Relaxed crystal structures

Ti3Te2S4 (R-3m), relaxed in r2SCAN+rVV10:
{"group": "R-3m", "cell": {"a": 3.507, "c": 55.242}, "sites": [["Ti", "3a", 0, 0, 0], ["Ti", "6c", 0, 0, 0.1142], ["Te", "6c", 0, 0, 0.3002], ["S", "6c", 0, 0, 0.4225], ["S", "6c", 0, 0, 0.1945]]}

Ta2MoTe2S4 (R-3m), relaxed in r2SCAN+rVV10:
{"group": "R-3m", "cell": {"a": 3.381, "c": 115.983}, "sites": [["Ta", "6c", 0, 0, 0.026], ["Ta", "6c", 0, 0, 0.4739], ["Mo", "6c", 0, 0, 0.7501], ["Te", "6c", 0, 0, 0.0674], ["Te", "6c", 0, 0, 0.0995], ["S", "6c", 0, 0, 0.6795], ["S", "6c", 0, 0, 0.706], ["S", "6c", 0, 0, 0.7939], ["S", "6c", 0, 0, 0.8205]]}

Ti2MoTe2S4 (R-3m), relaxed in r2SCAN+rVV10:
{"group": "R-3m", "cell": {"a": 3.458, "c": 111.152}, "sites": [["Ti", "6c", 0, 0, 0.0256], ["Ti", "6c", 0, 0, 0.4744], ["Mo", "6c", 0, 0, 0.0834], ["Te", "6c", 0, 0, 0.7336], ["Te", "6c", 0, 0, 0.7665], ["S", "6c", 0, 0, 0.6798], ["S", "6c", 0, 0, 0.3715], ["S", "6c", 0, 0, 0.1285], ["S", "6c", 0, 0, 0.8202]]}

TlTeO4 (R-3m), relaxed in r2SCAN+rVV10:
{"group": "R-3m", "cell": {"a": 7.281, "c": 17.706}, "sites": [["Tl", "3a", 0, 0, 0], ["Tl", "6c", 0, 0, 0.3525], ["Te", "9d", 0.5, 0, 0.5], ["O", "18h", 0.8439, 0.1561, 0.0603], ["O", "18h", 0.1305, 0.8695, 0.1758]]}

TiMoTe2S2 (R-3m), relaxed in r2SCAN+rVV10:
{"group": "R-3m", "cell": {"a": 3.482, "c": 153.833}, "sites": [["Ti", "6c", 0, 0, 0.0185], ["Ti", "6c", 0, 0, 0.0554], ["Mo", "6c", 0, 0, 0.0969], ["Mo", "6c", 0, 0, 0.8101], ["Te", "6c", 0, 0, 0.7518], ["Te", "6c", 0, 0, 0.7754], ["Te", "6c", 0, 0, 0.1316], ["Te", "6c", 0, 0, 0.1552], ["S", "6c", 0, 0, 0.6762], ["S", "6c", 0, 0, 0.3608], ["S", "6c", 0, 0, 0.7131], ["S", "6c", 0, 0, 0.3977]]}

Ti2MoTe2S4 (R-3m), relaxed in r2SCAN:
{"group": "R-3m", "cell": {"a": 3.476, "c": 115.694}, "sites": [["Ti", "6c", 0, 0, 0.0256], ["Ti", "6c", 0, 0, 0.0767], ["Mo", "6c", 0, 0, 0.1344], ["Te", "6c", 0, 0, 0.7853], ["Te", "6c", 0, 0, 0.8169], ["S", "6c", 0, 0, 0.6803], ["S", "6c", 0, 0, 0.3709], ["S", "6c", 0, 0, 0.7315], ["S", "6c", 0, 0, 0.4221]]}

Ti2MoTe2S4 (P63/mmc), relaxed in r2SCAN+rVV10:
{"group": "P6_3/mmc", "cell": {"a": 3.457, "c": 37.044}, "sites": [["Ti", "4e", 0, 0, 0.0768], ["Mo", "2c", "1/3", "2/3", 0.25], ["Te", "4f", "1/3", "2/3", 0.7006], ["S", "4f", "1/3", "2/3", 0.5395], ["S", "4f", "1/3", "2/3", 0.1146]]}

Ti2MoTe2S4 (P21/m), relaxed in r2SCAN+rVV10:
{"group": "P2_1/m", "cell": {"a": 6.081, "b": 3.423, "c": 18.658, "beta": 89.88}, "sites": [["Mo", "2e", 0.182, 0.25, 0.0051], ["Te", "2e", 0.0819, 0.75, 0.1113], ["Te", "2e", 0.5735, 0.25, 0.0826], ["S", "2e", 0.921, 0.25, 0.2733], ["S", "2e", 0.4236, 0.75, 0.2726], ["Ti", "2e", 0.2541, 0.25, 0.3471], ["Ti", "2e", 0.7541, 0.75, 0.3484], ["S", "2e", 0.5847, 0.25, 0.4218], ["S", "2e", 0.0861, 0.75, 0.4214]]}
